Relaxed structures: amorphous Co41B27Fe17Nb15

A learned potential made each cell by melting and quenching, and DFT then relaxed it at 0 K.

A cell of the glass, with its volume free (B27Co40Fe17Nb15), relaxed in r2SCAN:
99
Lattice="10.1515 0 0 0 10.1515 0 0 0 10.1515" pbc="T T T"
Fe 1.725 1.198 0.21
Co 9.343 6.038 0.347
Co 5.806 8.79 0.316
B 7.072 2.574 0.409
B 0.213 4.129 0.384
Co 4.705 6.52 0.355
Co 3.539 9.868 0.496
Co 6.897 6.135 0.622
Co 2.58 7.569 0.633
Co 5.495 1.229 0.735
Nb 5.151 3.868 0.783
B 1.668 9.319 0.87
Fe 7.993 8.123 1.028
B 3.162 5.476 1.062
Nb 9.721 0.06 1.233
B 3.611 1.657 1.168
Fe 2.475 3.387 1.158
B 8.184 1.695 1.389
Co 0.293 2.562 1.619
Co 0.378 7.846 1.595
B 4.277 8.274 1.657
Nb 8.42 4.005 1.752
B 5.919 7.528 1.891
B 3.427 6.772 2.322
Co 7.23 10.091 2.333
Nb 1.031 5.379 2.436
Co 4.669 0.042 2.559
Fe 6.451 2.357 2.647
Co 8.728 6.397 2.652
Fe 2.459 8.836 2.849
Co 3.574 4.802 2.883
B 8.969 8.439 2.897
Co 4.111 2.411 3.003
Nb 6.144 5.429 3.018
B 2.064 3.175 3.212
Co 1.062 0.985 3.294
B 0.339 9.287 3.25
Co 8.727 1.703 3.379
Co 7.076 7.902 3.545
B 2.966 0.657 3.58
Co 4.732 7.8 3.655
B 9.212 4.84 3.823
B 6.019 9.493 3.945
Co 0.256 3.233 4.115
Co 0.323 7.548 4.147
Co 2.585 6.765 4.198
Fe 7.553 3.643 4.401
B 4.375 5.807 4.424
Co 6.371 1.158 4.699
Nb 8.62 9.701 4.804
Co 4.192 9.958 4.834
B 0.075 1.362 4.948
Co 2.731 2.08 4.991
B 4.872 2.664 4.97
Fe 2.634 4.481 5.031
B 5.863 6.673 5
Fe 0.472 5.431 5.208
Nb 8.203 6.512 5.294
B 3.497 8.196 5.296
Nb 1.578 9.671 5.407
Co 5.727 4.686 5.602
Fe 8.45 2.062 5.839
B 6.25 2.706 6.132
Nb 6.21 8.704 6.196
Fe 4.106 6.411 6.438
Fe 1.76 7.23 6.395
Fe 4.767 1.094 6.63
Nb 0.749 2.958 6.665
B 6.309 6.339 6.731
Co 9.754 8.15 6.683
Co 9.981 0.567 6.926
Nb 7.892 4.291 7.049
B 9.794 5.939 7.004
Nb 3.947 3.487 7.064
Co 3.638 8.907 7.134
Co 7.26 0.771 7.303
Co 2.529 1.183 7.449
Fe 1.829 5.14 7.474
Co 5.627 5.215 8.349
Nb 8.006 6.909 8.355
Co 5.445 7.586 8.35
B 0.835 1.323 8.463
Co 3.084 6.822 8.531
B 6.824 9.097 8.529
Fe 8.869 9.395 8.532
Fe 6.147 2.422 8.594
Co 9.829 4.681 8.62
Fe 0.558 6.969 8.626
Co 5.067 0.036 8.665
Nb 1.525 9.239 8.667
Co 1.581 3.199 9.038
Co 3.812 2.086 9.294
Nb 9.11 2.244 9.307
Co 3.558 4.595 9.263
B 3.89 8.493 9.263
Co 7.532 4.341 9.506
Fe 7.366 0.402 9.946
B 9.641 8.093 9.929
Co 1.557 5.458 10.011

A cell of the glass, with its volume free (B27Co42Fe17Nb15), relaxed in r2SCAN:
101
Lattice="10.2021 0 0 0 10.2021 0 0 0 10.2021" pbc="T T T"
Co 7.759 0.885 0.1
Co 1.981 2.318 0.257
B 8.86 5.216 0.317
Co 9.625 9.515 0.447
Co 9.898 1.834 0.708
Co 1.069 7.965 0.67
Co 3.861 0.795 0.93
Fe 4.243 6.558 0.916
B 1.562 4.15 1.144
B 7.61 9.254 1.203
Nb 4.044 3.542 1.324
Nb 6.572 5.119 1.278
Fe 8.473 7.102 1.382
B 4.289 9.049 1.386
Co 0.373 5.934 1.588
Fe 6.095 7.84 1.699
Nb 1.539 0.182 1.816
Co 6.919 2.675 2.032
Nb 6.056 0.452 2.348
Co 8.708 0.463 2.338
Nb 9.32 3.857 2.279
Co 2.663 5.274 2.333
Nb 2.663 7.691 2.523
B 3.34 1.609 2.641
Co 1.614 2.832 2.581
Co 10.2 8.379 2.746
B 0.064 1.754 2.979
B 5.503 3.691 3.185
B 7.075 6.586 3.151
Co 3.805 9.821 3.284
Fe 7.88 8.576 3.362
Co 9.068 6.306 3.596
Co 7.311 4.535 3.709
Co 0.833 4.904 3.816
Nb 4.824 5.843 3.812
Fe 8.381 2.022 3.966
Co 5.568 8.203 3.975
B 6.529 2.679 4.15
Fe 3.227 3.621 4.073
B 0.726 7.044 4.05
Fe 10.086 0.126 4.202
Co 4.63 1.777 4.247
Fe 2.215 1.103 4.337
B 7.535 0.183 4.425
Co 1.821 8.752 4.63
B 5.705 10.161 4.555
Co 2.464 6.175 4.685
B 3.7 7.892 4.723
B 9.143 4.635 4.779
Nb 0.467 2.849 5.214
Fe 9.554 8.315 5.266
Co 5.608 3.921 5.446
Nb 7.375 6.224 5.604
Co 7.969 3.358 5.822
Co 0.109 6.081 5.806
Co 6.996 8.935 5.83
Co 4.103 9.71 5.774
Fe 6.269 1.413 5.931
B 5.19 7.569 5.872
Co 8.706 0.732 6.076
Co 3.578 4.59 6.15
Fe 3.168 2.207 6.382
Nb 1.252 0.192 6.512
Nb 2.757 7.302 6.893
B 9.301 2.293 7.15
Fe 1.566 4.728 7.147
B 9.314 9.371 7.123
B 6.807 4.379 7.194
Co 5.385 6.016 7.244
Co 8.822 7.483 7.414
B 6.806 7.557 7.614
Fe 5.052 3.237 7.729
Nb 9.212 4.627 7.659
B 0.552 6.558 7.739
Co 4.98 8.535 7.704
B 3.154 9.452 7.785
Co 4.799 0.86 7.892
Co 7.435 2.321 8.023
Fe 0.958 2.504 8.015
B 3.573 5.326 7.999
Nb 7.113 9.981 8.001
Co 9.44 0.668 8.473
Nb 0.887 8.71 8.58
Co 2.51 0.8 8.712
Co 2.93 3.524 8.664
B 4.082 6.778 8.796
B 9.295 2.595 8.941
Fe 7.43 5.825 8.877
B 6.57 3.965 9.009
B 3.871 1.975 9.54
Co 4.893 4.95 9.51
Co 9.779 6.598 9.5
Co 5.832 7.315 9.52
Co 7.927 8.29 9.596
B 0.835 0.674 9.717
Nb 2.094 5.891 9.712
Co 3.381 8.443 9.747
Co 0.272 4.077 9.846
Fe 5.868 2.187 10.012
Fe 5.674 9.608 10.108
Co 8.066 3.439 10.189

A cell of the glass, with its volume free (B27Co40Fe17Nb15), relaxed in r2SCAN:
99
Lattice="10.1495 0 0 0 10.1495 0 0 0 10.1495" pbc="T T T"
Nb 5.215 1.133 0.076
B 0.857 2.909 0.077
B 0.82 6.427 0.117
B 3.023 0.496 0.228
B 5.969 3.424 0.22
Co 10.125 8.248 0.321
Co 2.901 2.525 0.42
Nb 4.15 4.864 0.393
Co 2.688 7.186 0.744
Co 7.409 4.747 0.777
B 6.093 6.261 0.798
Nb 9.39 1.116 0.972
Co 1.62 4.715 0.953
Co 9.414 3.569 1.125
Fe 9.304 6.033 1.132
B 6.072 8.143 1.115
Co 4.198 9.098 1.131
Co 7.055 2.134 1.333
Co 7.747 9.309 1.375
B 4.894 2.855 1.582
Nb 1.612 9.414 1.663
Co 4.775 6.944 2.115
B 9.297 8.104 2.247
Co 3.709 0.952 2.33
Co 1.256 2.166 2.273
B 3.03 5.873 2.288
Fe 1.04 6.812 2.328
Co 7.267 6.904 2.356
Fe 5.917 4.563 2.47
B 8.275 4.757 2.622
B 7.568 0.684 2.84
Fe 3.271 3.561 2.751
Fe 0.387 4.364 3.023
Co 5.725 9.357 3.005
Fe 9.545 0.057 3.201
Co 8.338 2.79 3.196
Fe 9.224 6.285 3.613
Nb 5.773 2.156 3.726
B 2.175 5.621 3.768
Nb 3.076 7.951 3.855
Fe 1.752 0.233 3.971
Co 4.262 5.304 3.983
Co 0.419 8.203 4.106
B 4.287 0.152 4.251
Nb 7.916 8.391 4.342
Fe 10.143 1.971 4.41
Fe 5.472 7.358 4.443
Co 3.168 1.934 4.567
Nb 6.989 5.145 4.785
Co 7.67 0.827 4.896
Fe 1.841 3.834 4.863
B 0.81 5.828 4.913
B 7.906 2.811 5.061
Co 9.371 4.161 5.233
B 1.609 9.176 5.572
Co 5.764 9.411 5.589
Co 2.818 6.028 5.754
Fe 9.823 9.873 5.835
Co 9.137 6.446 5.866
B 5.074 6.005 5.956
Co 3.353 9.853 6.035
Fe 4.93 1.412 6.073
Nb 4.229 3.803 6.079
Co 1.446 1.259 6.244
B 0.512 3.034 6.244
Co 1.012 7.467 6.333
B 7.789 9.457 6.395
Co 6.724 3.016 6.497
Co 9.035 1.857 6.703
B 8.939 8.196 6.67
Co 4.029 7.766 6.775
B 2.126 3.161 6.863
Co 0.877 4.978 6.913
B 6.132 4.931 7.008
Nb 6.705 7.453 7.199
B 9.473 3.712 7.385
Co 8.108 5.023 7.358
B 4.844 9.525 7.537
Nb 6.663 0.804 7.675
Fe 1.438 9.219 7.731
Co 4.349 5.649 7.834
B 0.296 0.78 7.856
Nb 3.245 1.412 8.081
Co 0.73 2.619 8.25
Co 9.586 6.94 8.286
Fe 5.129 3.255 8.439
Nb 2.181 6.606 8.488
Co 2.661 4.031 8.619
Nb 8.842 9.478 8.631
Co 6.327 5.285 9.023
Fe 3.422 9.068 9.025
Nb 7.945 2.896 9.077
Co 0.048 4.747 9.214
B 8.359 5.544 9.26
Co 6.152 9.157 9.41
Fe 4.865 7.232 9.569
Co 1.155 0.709 9.726
B 7.464 0.68 9.926
Co 7.6 7.297 9.968

A cell of the glass, with its volume free (B27Co42Fe17Nb15), relaxed in r2SCAN:
101
Lattice="10.2013 0 0 0 10.2013 0 0 0 10.2013" pbc="T T T"
B 7.272 1.666 0.261
Co 0.617 5.211 0.422
B 9.114 6.677 0.537
Co 9.535 8.751 0.452
Co 5.749 0.35 0.622
Nb 5.125 5.241 0.706
B 2.558 4.323 0.79
Fe 2.727 6.416 0.998
Nb 8.984 3.188 1.143
Co 7.686 5.426 1.16
Nb 6.901 8.024 1.243
Fe 2.006 8.886 1.176
Co 1.266 2.838 1.328
Fe 4.413 8.553 1.299
Co 6.283 2.847 1.421
Nb 3.881 2.54 1.576
Co 8.279 0.337 1.82
B 3.824 0.241 1.904
Co 0.326 7.079 1.907
B 0.211 9.772 1.917
B 10.083 1.363 2.165
B 4.628 6.877 2.423
B 9.098 8.615 2.377
Fe 1.865 0.784 2.511
B 8.494 6.879 2.61
B 7.051 4.146 2.663
Nb 1.355 4.841 2.834
Co 3.843 5.009 2.888
Nb 5.909 0.535 3.022
Co 2.566 7.322 3.067
Co 6.427 6.088 3.201
B 5.52 8.271 3.246
Fe 8.965 4.974 3.305
B 3.678 1.204 3.437
Co 8.006 2.373 3.353
B 1.576 9.073 3.409
Co 0.414 2.642 3.572
Co 5.421 3.105 3.738
Co 7.619 8.501 3.74
Co 3.687 9.369 3.744
Co 9.86 10.152 3.75
B 7.962 0.436 4.135
Co 2.927 2.996 4.23
Nb 10.195 7.531 4.301
B 8.059 6.53 4.399
Fe 4.415 6.986 4.55
B 4.432 4.632 4.753
Co 2.536 5.674 4.87
Nb 7.231 4.216 5.084
Nb 1.744 0.491 5.159
Co 4.366 1.082 5.252
Fe 0.139 4.412 5.27
Co 6.826 1.571 5.384
Co 9.348 2.094 5.397
B 1.297 2.743 5.436
Co 2.247 8.135 5.457
Co 6.504 6.773 5.641
B 8.239 7.859 5.648
Nb 6.024 9.291 5.593
Co 8.747 9.786 5.842
B 0.965 6.23 6.007
B 3.668 9.574 6.043
B 2.851 2.338 6.199
Co 8.93 5.977 6.199
Fe 4.892 3.157 6.274
Co 2.263 4.248 6.568
Co 4.553 5.51 6.574
Fe 0.043 7.878 6.94
Co 4.337 7.894 6.895
B 5.486 1.055 7.007
B 8.811 1.287 7.12
Fe 2.475 6.671 7.335
Fe 8.964 3.686 7.377
Co 6.975 5.137 7.43
Nb 0.853 1.882 7.51
Fe 6.928 2.648 7.477
B 5.953 6.993 7.535
Co 7.188 0.255 7.568
Co 3.586 1.105 7.59
Co 7.694 8.028 7.574
B 3.409 3.144 7.782
Fe 0.537 5.217 7.818
Nb 2.156 9.429 7.934
Co 9.607 9.737 8.217
B 4.58 6.401 8.54
Co 5.056 4.253 8.56
Nb 5.258 9.247 8.667
Co 8.674 1.785 9.039
Fe 2.82 5.006 8.999
Co 8.77 5.564 9.042
Fe 5.258 1.984 9.145
Co 0.367 3.374 9.325
Co 6.549 6.604 9.373
Nb 0.821 7.359 9.396
B 8.391 7.676 9.398
Co 3.374 7.755 9.418
Co 7.197 3.834 9.521
Fe 2.671 2.599 9.552
Fe 7.741 9.914 9.716
Co 3.314 0.334 10.092
Nb 0.533 0.783 10.169
